Relaxed structures from a DFT study of these cases:
- an O vacancy with added 2 F near the interface of amorphous HfO2 on amorphous In2O3
- an O vacancy near the interface of amorphous HfO2 on amorphous In2O3

They can include metastable forms and reference structures, such as a clean host or a free molecule. Learned potentials proposed many of the starting structures, and made any amorphous part.

A periodic cell (F2Hf40In52O157), relaxed in r2SCAN:
251
Lattice="11 0 0 0 11 0 0 0 26.2338" pbc="T T T"
O 10.879 9.504 0.016
Hf 7.714 8.157 0.211
Hf 5.586 5.491 0.335
O 9.523 7.156 0.258
O 5.841 9.479 0.255
O 10.995 4.589 0.419
O 3.898 6.461 0.529
In 9.837 0.248 0.628
O 1.071 0.842 0.571
In 1.813 5.711 0.563
O 7.734 0.884 0.746
O 2.724 3.69 0.998
O 2.795 9.681 1.117
In 5.733 0.351 1.392
In 0.768 2.925 1.427
In 4.325 8.301 1.417
O 3.784 1.279 1.596
O 6.508 7.198 1.65
O 8.666 9.343 1.671
O 9.909 1.993 1.893
In 10.721 8.326 1.9
In 7.932 2.87 2.047
O 5.581 4.61 2.11
O 1.504 7.242 2.08
In 2.126 0.152 2.454
O 6.103 2.022 2.644
In 4.191 3.071 2.705
O 1.02 4.747 2.909
O 8.265 4.733 3.007
O 0.203 10.182 3.072
O 5.629 10.161 3.219
O 1.375 1.95 3.295
In 7.484 9.161 3.334
O 4.25 7.494 3.387
In 6.51 5.925 3.456
In 10.156 5.324 3.623
O 10.021 7.447 3.738
In 2.359 6.43 3.787
In 10.289 1.414 3.915
O 8.25 1.989 4.094
O 3.505 4.5 4.187
O 7.152 7.563 4.512
O 2.687 10.546 4.494
In 6.346 0.934 4.567
O 4.354 1.979 4.651
In 1.576 3.595 4.675
O 10.431 3.404 4.766
In 4.234 9.027 4.847
O 7.899 10.412 4.943
In 0.8 9.58 5.043
O 2.239 8.031 5.281
O 6.428 4.972 5.412
In 8.311 3.553 5.541
O 1.273 5.576 5.571
In 8.96 7.503 5.644
O 10.71 0.451 5.692
O 9.236 5.473 5.683
In 4.805 3.686 5.824
In 3.208 0.846 6.131
O 6.7 2.349 6.235
O 5.109 10.658 6.16
O 1.839 2.533 6.445
O 10.37 8.87 6.471
O 4.624 7.875 6.617
In 8.992 10.527 6.669
In 10.767 4.923 7.032
In 2.633 6.698 6.989
In 6.026 6.296 7.143
O 4.188 5.159 7.245
O 7.594 7.853 7.191
O 9.635 3.081 7.426
In 0.333 1.562 7.533
O 4.218 2.299 7.468
O 1.885 10.856 7.578
In 6.003 1.314 7.878
In 5.726 9.283 7.865
O 1.585 4.987 8.133
O 7.412 10.715 8.109
O 10.116 6.442 8.325
O 10.131 0.078 8.39
In 2.963 3.559 8.549
O 7.287 5.079 8.586
O 1.714 7.658 8.575
In 0.371 9.218 8.559
O 4.708 10.898 8.996
In 8.287 7.111 9.073
O 5.917 7.562 9.062
O 1.507 2.111 9.368
In 8.711 3.469 9.353
In 2.662 0.291 9.578
O 6.619 2.301 9.626
In 0.748 6.018 9.738
O 9.555 8.838 9.674
O 10.482 4.309 9.96
In 8.655 10.787 9.992
O 4.03 4.082 10.213
In 6.024 4.393 10.163
O 1.345 9.932 10.397
O 9.316 1.776 10.636
In 5.582 0.756 10.865
O 6.574 9.883 10.868
In 0.349 2.839 11.114
O 7.937 7.235 11.142
In 5.601 7.872 11.095
O 3.508 7.359 11.233
O 3.607 1.019 11.344
O 7.827 4.221 11.301
O 1.658 4.728 11.525
O 0.448 7.133 11.456
O 5.712 5.798 11.697
In 9.685 8.242 11.786
In 1.969 8.589 11.847
In 3.642 5.363 11.99
O 8.98 10.238 12.044
In 8.248 2.544 12.437
O 6.75 1.073 12.525
In 7.624 5.876 12.74
O 1.007 1.655 12.787
O 10.215 3.686 12.871
In 3.062 2.188 12.986
In 0.214 5.504 12.966
O 4.444 3.664 13.147
O 5.939 8.254 13.139
In 7.046 10.035 13.059
O 0.17 9.049 13.315
O 9.478 6.811 13.421
O 3.087 9.087 13.519
In 10.172 10.843 13.633
O 9.279 1.649 14.06
O 7.179 3.441 14.157
O 1.56 4.058 14.25
O 4.024 6.095 14.171
F 5.256 10.357 14.368
Hf 0.175 2.672 14.569
O 6.806 5.929 14.649
O 3.405 1.162 14.741
Hf 4.534 8.197 14.705
O 8.706 9.432 14.65
Hf 5.396 4.323 14.826
O 0.787 6.489 14.75
In 2.166 10.444 14.762
Hf 10.456 7.994 15.134
F 7.096 0.54 15.174
O 0.445 0.557 15.18
Hf 2.457 5.557 15.52
Hf 8.035 2.374 15.677
O 9.714 3.71 15.673
O 1.167 8.863 15.736
O 3.602 3.898 15.95
O 6.174 8.414 15.859
Hf 4.812 0.619 16.159
O 3.691 9.8 16.209
O 5.94 2.616 16.282
O 9.235 6.591 16.289
O 3.356 7.248 16.303
Hf 7.132 6.838 16.473
Hf 8.126 10.098 16.531
O 9.147 0.875 16.617
O 0.914 2.496 16.591
O 5.675 5.376 16.75
O 10.022 9.363 16.889
Hf 9.427 4.821 17.319
Hf 0.106 0.834 17.416
O 1.758 5.113 17.378
Hf 2.295 8.592 17.376
O 6.247 10.731 17.368
O 8.082 3.311 17.53
O 3.627 1.181 17.624
Hf 2.572 3.18 17.645
O 7.832 8.405 17.781
Hf 6.238 4.006 18.026
O 1.436 10.427 17.969
O 0.652 7.512 18.138
O 7.652 5.661 18.265
O 4.407 3.43 18.574
O 10.632 4.5 18.81
Hf 9.943 8.637 18.82
O 8.463 10.438 18.8
O 1.499 1.731 18.955
O 10.085 1.6 19.056
Hf 6.551 9.732 19.089
O 3.181 9.084 19.217
Hf 2.905 0.192 19.383
Hf 1.225 5.876 19.376
O 5.842 7.897 19.392
O 2.138 3.938 19.648
O 3.168 6.303 19.582
O 9.08 7.207 19.905
O 4.97 10.804 19.866
Hf 0.245 2.969 20.15
O 6.128 4.502 20.095
Hf 7.151 6.441 20.217
O 10.468 9.919 20.271
Hf 8.943 0.623 20.43
Hf 4.086 3.696 20.536
Hf 4.033 7.709 20.524
O 7.206 1.825 20.591
O 0.521 7.451 20.663
O 3.647 1.731 20.81
O 7.175 10.258 21.044
O 0.291 4.941 21.204
O 1.914 10.78 21.216
O 8.429 5.159 21.293
O 9.582 2.514 21.352
Hf 5.622 0.803 21.53
O 5.489 6.68 21.516
Hf 0.846 9.127 21.743
Hf 7.454 3.51 21.833
Hf 9.907 6.549 21.843
O 1.091 2.496 22.006
O 3.196 4.746 22
O 7.809 7.615 21.991
O 2.791 8.089 22.058
O 5.375 2.869 22.153
O 9.318 0.145 22.38
O 10.017 8.543 22.649
O 4.261 10.931 22.719
Hf 2.476 1.082 22.826
Hf 8.045 9.576 22.877
Hf 1.319 4.465 23.037
O 6.465 4.796 23.205
O 0.649 6.478 23.229
Hf 10.233 1.806 23.291
Hf 6.503 6.815 23.38
O 6.784 0.334 23.514
O 8.206 2.784 23.514
Hf 4.447 4.415 23.626
O 6.165 8.844 23.637
O 0.814 0.615 23.822
O 3 2.837 23.826
O 1.163 9.056 23.826
O 9.204 6.296 23.893
O 10.75 3.675 24.017
O 4.573 6.45 23.975
Hf 2.636 7.327 24.013
O 2.503 5.245 24.526
Hf 5.037 10.318 24.53
Hf 10.479 7.886 24.686
O 8.583 9.028 24.798
O 3.146 0.438 24.863
O 3.537 8.925 24.918
O 9.365 1.136 25.025
Hf 7.439 1.784 25.106
In 9.403 4.778 25.346
O 6.899 6.566 25.424
O 4.989 3.892 25.516
O 5.492 1.137 25.586
O 1.291 7.398 25.614
Hf 1.792 10.096 25.567
In 3.549 2.25 25.882
O 7.842 3.61 26.19

A periodic cell (F2Hf40In52O157), relaxed in HSE06:
251
Lattice="11 0 0 0 11 0 0 0 26.2338" pbc="T T T"
O 10.897 9.515 0.012
O 7.838 3.671 0.053
O 9.557 7.161 0.297
Hf 7.745 8.118 0.252
O 5.813 9.453 0.295
O 0.037 4.562 0.413
Hf 5.693 5.447 0.367
In 1.867 5.668 0.505
O 3.98 6.411 0.506
O 1.104 0.875 0.57
In 9.88 0.232 0.699
O 7.774 0.877 0.825
O 2.748 3.672 1.016
O 2.755 9.721 1.07
In 4.204 8.291 1.301
In 5.745 0.336 1.421
In 0.795 2.922 1.44
O 3.809 1.279 1.625
O 6.661 7.047 1.636
O 8.688 9.352 1.684
O 9.951 1.981 1.941
In 10.791 8.292 1.864
O 1.579 7.198 2.029
In 7.964 2.841 2.083
O 5.618 4.59 2.163
In 2.14 0.163 2.444
O 6.135 2.007 2.671
In 4.229 3.07 2.717
O 1.033 4.732 2.926
O 0.27 10.127 3.041
O 8.311 4.65 3.155
O 1.395 1.95 3.312
O 4.258 7.579 3.3
O 5.692 10.205 3.272
In 7.535 9.213 3.351
In 6.592 5.916 3.46
In 10.21 5.335 3.653
In 2.417 6.43 3.749
O 10.102 7.436 3.727
In 10.336 1.47 3.963
O 8.296 1.972 4.123
O 3.524 4.528 4.18
O 7.234 7.578 4.469
O 2.717 10.551 4.496
In 6.375 0.952 4.58
O 4.369 2.029 4.661
In 1.621 3.609 4.675
O 10.476 3.428 4.829
In 4.269 9.054 4.8
In 0.838 9.556 5.002
O 7.93 10.421 4.971
O 2.284 8.016 5.244
O 6.43 5.029 5.425
In 8.312 3.606 5.47
O 1.299 5.581 5.569
In 8.999 7.514 5.63
O 10.768 0.439 5.681
O 9.262 5.494 5.692
In 4.825 3.729 5.821
In 3.24 0.868 6.115
O 6.718 2.415 6.207
O 5.147 10.723 6.151
O 1.867 2.531 6.433
O 10.414 8.87 6.442
O 4.682 7.938 6.575
In 9.059 10.533 6.652
In 10.788 4.905 7.007
In 2.635 6.701 6.953
In 6.036 6.344 7.138
O 4.199 5.215 7.224
O 7.63 7.853 7.179
In 0.376 1.567 7.528
O 4.249 2.343 7.459
O 9.688 3.079 7.453
O 1.94 10.881 7.582
In 6.039 1.347 7.826
In 5.786 9.323 7.819
O 1.587 4.969 8.134
O 7.466 10.759 8.06
O 10.106 6.388 8.332
O 10.197 0.062 8.373
In 2.984 3.572 8.538
O 1.707 7.639 8.53
O 7.298 5.118 8.6
In 0.428 9.233 8.553
O 4.763 10.916 8.952
In 8.304 7.128 9.063
O 5.943 7.629 9.053
In 8.746 3.487 9.339
O 1.552 2.113 9.369
In 2.718 0.292 9.552
O 6.633 2.333 9.58
In 0.735 6.015 9.71
O 9.607 8.823 9.652
In 8.711 10.78 9.946
O 10.484 4.32 10.021
In 6.044 4.42 10.14
O 4.059 4.126 10.178
O 1.433 9.915 10.379
O 9.322 1.777 10.598
In 5.658 0.759 10.777
O 6.706 9.925 10.78
In 0.406 2.847 11.101
In 5.631 7.911 11.086
O 7.938 7.274 11.151
O 3.697 0.993 11.288
O 7.818 4.206 11.293
O 3.551 7.383 11.253
O 0.486 7.129 11.432
O 1.677 4.738 11.522
O 5.732 5.845 11.676
In 9.726 8.225 11.755
In 3.656 5.37 11.945
In 1.998 8.582 11.851
O 9.083 10.246 12
In 8.278 2.524 12.395
O 6.751 1.077 12.486
In 7.657 5.83 12.699
O 1.118 1.71 12.769
O 10.213 3.649 12.84
In 3.176 2.098 12.947
In 0.23 5.479 12.94
In 7.172 10.082 12.95
O 4.405 3.682 13.114
O 5.775 8.596 13.105
O 0.167 8.997 13.294
O 9.492 6.757 13.367
O 3.096 9.089 13.543
In 10.195 10.78 13.669
O 9.25 1.573 14.012
O 7.167 3.409 14.131
O 3.971 6.099 14.157
O 1.469 4.095 14.275
Hf 0.148 2.662 14.522
O 6.715 5.949 14.538
O 3.685 0.974 14.61
O 8.702 9.397 14.572
O 0.784 6.494 14.728
Hf 4.486 8.092 14.696
Hf 5.389 4.275 14.815
In 2.215 10.448 14.795
F 6.86 0.325 15.058
O 0.494 0.566 15.126
Hf 10.437 7.941 15.1
Hf 2.424 5.519 15.511
Hf 7.988 2.28 15.619
O 9.639 3.62 15.615
O 6.201 8.399 15.737
O 1.132 8.887 15.703
O 3.53 3.844 15.885
O 3.794 9.783 16.125
O 5.896 2.532 16.203
O 9.151 6.488 16.214
Hf 4.817 0.676 16.304
O 3.321 7.233 16.312
Hf 7.091 6.759 16.427
O 9.076 0.745 16.525
Hf 8.05 9.954 16.475
O 0.821 2.499 16.575
O 5.724 5.254 16.67
O 9.921 9.171 16.846
Hf 9.366 4.736 17.278
Hf 2.225 8.571 17.341
Hf 0.022 0.866 17.416
O 8.045 3.226 17.444
O 1.696 5.117 17.357
O 6.26 10.68 17.37
O 3.547 1.256 17.635
Hf 2.496 3.195 17.647
O 7.71 8.331 17.762
O 1.398 10.453 17.873
Hf 6.214 3.88 18.093
O 0.636 7.5 18.106
O 7.629 5.577 18.24
O 4.231 3.813 18.463
O 10.568 4.49 18.791
Hf 9.927 8.614 18.848
O 8.498 10.331 18.813
O 1.4 1.708 18.936
O 9.979 1.61 19.029
F 5.936 2.015 19.052
Hf 6.555 9.67 19.092
O 3.017 9.024 19.201
Hf 2.791 0.159 19.367
Hf 1.158 5.859 19.364
O 5.784 7.868 19.396
O 2.029 3.929 19.633
O 3.117 6.23 19.665
O 4.842 10.655 19.77
O 9.019 7.21 19.898
O 6.09 4.533 20.069
Hf 0.188 2.959 20.153
Hf 7.111 6.404 20.208
O 10.518 9.937 20.259
Hf 8.954 0.57 20.493
Hf 4.005 3.869 20.46
Hf 3.985 7.703 20.507
O 3.598 1.808 20.628
O 0.446 7.454 20.615
O 7.347 1.793 21.017
O 7.145 10.295 21.014
Hf 5.498 1 21.131
O 0.223 4.93 21.196
O 1.962 10.777 21.246
O 8.385 5.126 21.302
O 9.715 2.377 21.411
O 5.434 6.64 21.486
Hf 0.828 9.107 21.742
Hf 9.862 6.538 21.856
O 1.166 2.521 22.001
O 5.265 3.016 22.035
Hf 7.36 3.571 22.001
O 3.119 4.784 22.004
O 7.775 7.557 22.015
O 2.754 8.135 22.03
O 9.352 0.074 22.435
O 9.996 8.503 22.633
O 4.506 0.237 22.692
Hf 2.548 1.147 22.798
Hf 8.018 9.571 22.919
Hf 1.293 4.476 23.018
O 0.683 6.509 23.161
Hf 10.286 1.755 23.338
O 6.408 4.828 23.307
Hf 6.383 6.874 23.371
O 6.065 8.876 23.521
O 8.217 2.797 23.605
Hf 4.377 4.443 23.633
O 0.905 0.612 23.823
O 1.116 9.055 23.825
O 7.033 0.136 23.946
O 2.998 2.864 23.856
O 9.306 6.216 23.929
O 4.473 6.491 23.897
O 10.775 3.631 24.022
Hf 2.589 7.354 23.994
O 2.469 5.251 24.527
Hf 5.083 10.382 24.515
Hf 10.473 7.852 24.687
O 3.21 0.467 24.814
O 8.572 8.901 24.776
O 3.511 8.975 24.877
O 9.47 1.184 25.121
Hf 7.501 1.716 25.182
In 9.438 4.687 25.352
O 6.842 6.63 25.379
O 4.971 3.923 25.513
Hf 1.781 10.171 25.501
O 1.279 7.36 25.604
O 5.506 1.183 25.652
In 3.593 2.257 25.9

A periodic cell (F2Hf40In52O157), relaxed in HSE06:
251
Lattice="11 0 0 0 11 0 0 0 26.2338" pbc="T T T"
O 10.868 9.505 0.03
Hf 7.708 8.133 0.246
O 9.513 7.178 0.302
O 5.779 9.456 0.305
O 10.989 4.546 0.416
Hf 5.596 5.497 0.363
O 3.89 6.44 0.52
In 9.818 0.232 0.639
O 1.047 0.854 0.573
In 1.796 5.673 0.555
O 7.725 0.857 0.748
O 2.712 3.672 0.997
O 2.731 9.708 1.102
In 5.722 0.341 1.411
In 0.76 2.901 1.429
In 4.209 8.3 1.358
O 3.779 1.282 1.614
O 6.546 7.107 1.638
O 8.646 9.342 1.701
O 9.907 1.953 1.914
In 10.729 8.313 1.907
In 7.947 2.841 2.05
O 5.581 4.605 2.135
O 1.506 7.209 2.06
In 2.11 0.156 2.457
O 6.116 2.018 2.636
In 4.203 3.074 2.703
O 1.016 4.726 2.903
O 8.304 4.689 3.018
O 0.231 10.135 3.083
O 1.357 1.94 3.297
O 4.202 7.584 3.337
O 5.659 10.208 3.262
In 6.597 5.898 3.438
In 7.489 9.201 3.368
In 10.18 5.309 3.627
O 10.055 7.411 3.737
In 2.368 6.439 3.77
In 10.294 1.43 3.94
O 8.263 1.992 4.099
O 3.494 4.517 4.17
O 7.203 7.556 4.476
O 2.691 10.552 4.5
In 6.351 0.957 4.558
O 4.355 2.021 4.64
In 1.589 3.596 4.66
O 10.447 3.405 4.783
In 4.234 9.055 4.833
In 0.818 9.574 5.048
O 7.904 10.432 4.967
O 2.252 8.021 5.279
O 6.43 4.995 5.395
In 8.317 3.557 5.525
O 1.272 5.57 5.556
In 8.985 7.484 5.629
O 10.711 0.429 5.685
O 9.244 5.459 5.679
In 4.804 3.724 5.803
In 3.217 0.869 6.112
O 6.697 2.385 6.197
O 5.119 10.716 6.151
O 1.825 2.509 6.413
O 10.381 8.853 6.458
O 4.67 7.932 6.593
In 9.01 10.501 6.673
In 10.775 4.889 7.007
In 2.624 6.687 6.962
In 6.036 6.326 7.111
O 4.197 5.213 7.203
O 7.627 7.826 7.18
O 4.226 2.341 7.435
O 9.649 3.056 7.413
In 0.349 1.524 7.518
O 1.904 10.852 7.557
In 6.003 1.307 7.793
In 5.742 9.3 7.862
O 1.594 4.951 8.104
O 7.419 10.714 8.082
O 10.11 6.379 8.328
O 10.149 0.04 8.386
In 2.966 3.541 8.549
O 1.687 7.621 8.533
O 7.296 5.091 8.557
In 0.383 9.203 8.564
O 4.71 10.918 8.933
In 8.296 7.079 9.058
O 5.937 7.586 9.056
O 1.532 2.076 9.341
In 8.737 3.421 9.326
O 6.636 2.311 9.527
In 2.678 0.26 9.552
In 0.741 5.971 9.698
O 9.561 8.828 9.694
O 10.513 4.229 9.938
In 8.639 10.737 10.006
In 6.063 4.392 10.11
O 4.082 4.077 10.163
O 1.409 9.873 10.363
O 9.301 1.699 10.609
In 5.6 0.815 10.744
O 6.581 9.928 10.778
In 0.393 2.785 11.094
O 7.952 7.184 11.132
In 5.628 7.814 11.086
O 7.854 4.167 11.241
O 3.648 1.009 11.283
O 3.539 7.318 11.259
O 0.45 7.089 11.4
O 1.706 4.691 11.452
O 5.752 5.752 11.687
In 9.687 8.199 11.769
In 1.969 8.53 11.836
In 3.676 5.314 11.946
O 8.874 10.146 12.167
In 8.287 2.501 12.389
O 6.691 1.13 12.453
In 7.676 5.772 12.712
O 1.101 1.693 12.754
O 10.24 3.635 12.817
In 0.283 5.412 12.878
In 6.893 10.11 12.941
In 3.135 2.116 12.963
O 4.431 3.654 13.133
O 5.908 8.307 13.101
O 0.15 9.009 13.236
O 9.533 6.705 13.363
O 3.049 9.072 13.51
In 10.061 10.709 13.79
O 9.306 1.617 14.004
O 7.21 3.476 14.065
O 4.102 6.06 14.186
O 1.548 4.044 14.256
F 5.283 10.365 14.398
Hf 0.203 2.614 14.548
O 0.971 6.505 14.524
O 6.909 5.937 14.63
O 3.392 1.108 14.722
Hf 4.506 8.169 14.706
Hf 5.43 4.345 14.789
In 2.125 10.398 14.756
Hf 10.51 7.8 14.989
O 8.947 9.278 14.972
O 0.447 0.52 15.135
F 7.259 0.455 15.117
Hf 2.494 5.504 15.488
Hf 8.047 2.39 15.599
O 9.729 3.706 15.623
O 1.01 8.857 15.786
O 3.644 3.879 15.937
O 6.059 8.298 15.926
Hf 4.8 0.625 16.148
O 5.962 2.579 16.193
O 3.284 7.252 16.243
O 3.652 9.777 16.162
O 9.353 6.564 16.282
Hf 7.2 6.86 16.451
O 9.202 1.024 16.59
O 0.947 2.451 16.558
O 5.731 5.374 16.697
Hf 8.258 10.218 16.692
Hf 9.449 4.777 17.291
O 1.758 5.089 17.343
O 6.215 10.665 17.284
Hf 2.299 8.611 17.355
O 10.162 9.867 17.393
Hf 0.11 0.778 17.48
O 8.059 3.322 17.466
O 3.655 1.194 17.626
Hf 2.572 3.146 17.62
O 8 8.449 17.772
Hf 6.243 4.023 18
O 1.589 10.455 17.959
O 0.684 7.485 18.127
O 7.676 5.671 18.238
O 4.419 3.436 18.56
O 10.641 4.47 18.791
O 8.213 10.689 18.838
Hf 10.076 8.562 18.927
O 1.509 1.721 18.964
O 10.102 1.575 19.104
Hf 6.473 9.768 19.082
O 3.253 9.068 19.186
Hf 1.239 5.841 19.349
Hf 2.921 0.194 19.392
O 5.874 7.885 19.387
O 2.144 3.924 19.624
O 3.165 6.289 19.58
O 4.972 10.866 19.868
O 9.049 7.189 19.96
O 6.139 4.504 20.069
Hf 0.248 2.957 20.155
Hf 7.15 6.435 20.221
O 10.402 9.926 20.331
Hf 8.906 0.645 20.463
Hf 4.093 3.695 20.524
Hf 4.027 7.696 20.517
O 0.463 7.505 20.594
O 7.192 1.849 20.675
O 3.639 1.742 20.842
O 7.113 10.241 21.094
O 0.297 4.948 21.173
O 1.907 10.763 21.215
O 8.421 5.154 21.326
O 9.592 2.507 21.378
O 5.477 6.677 21.502
Hf 5.628 0.809 21.571
Hf 0.831 9.128 21.775
Hf 7.433 3.531 21.886
Hf 9.894 6.545 21.858
O 1.096 2.496 22.005
O 3.192 4.731 21.986
O 7.793 7.596 22.046
O 2.76 8.097 22.033
O 5.362 2.894 22.17
O 9.28 0.144 22.423
O 9.999 8.526 22.673
O 4.249 10.932 22.737
Hf 2.486 1.097 22.815
Hf 8.023 9.567 22.894
Hf 1.321 4.465 23.01
O 0.694 6.495 23.149
O 6.439 4.819 23.226
Hf 10.229 1.792 23.301
Hf 6.427 6.842 23.386
O 6.759 0.348 23.548
O 8.21 2.8 23.553
Hf 4.421 4.417 23.634
O 6.134 8.865 23.654
O 0.822 0.599 23.811
O 3.001 2.835 23.832
O 1.135 9.044 23.849
O 9.287 6.257 23.941
O 4.512 6.467 23.939
O 10.768 3.66 24.003
Hf 2.587 7.325 24.007
O 2.486 5.235 24.508
Hf 5.006 10.32 24.556
Hf 10.45 7.879 24.713
O 8.555 9.005 24.817
O 3.142 0.467 24.871
O 3.486 8.94 24.929
O 9.369 1.139 25.046
Hf 7.436 1.764 25.123
In 9.419 4.702 25.329
O 6.863 6.582 25.407
O 4.987 3.903 25.522
Hf 1.753 10.152 25.546
O 5.485 1.128 25.62
O 1.241 7.324 25.601
In 3.566 2.26 25.893
O 7.855 3.588 26.212
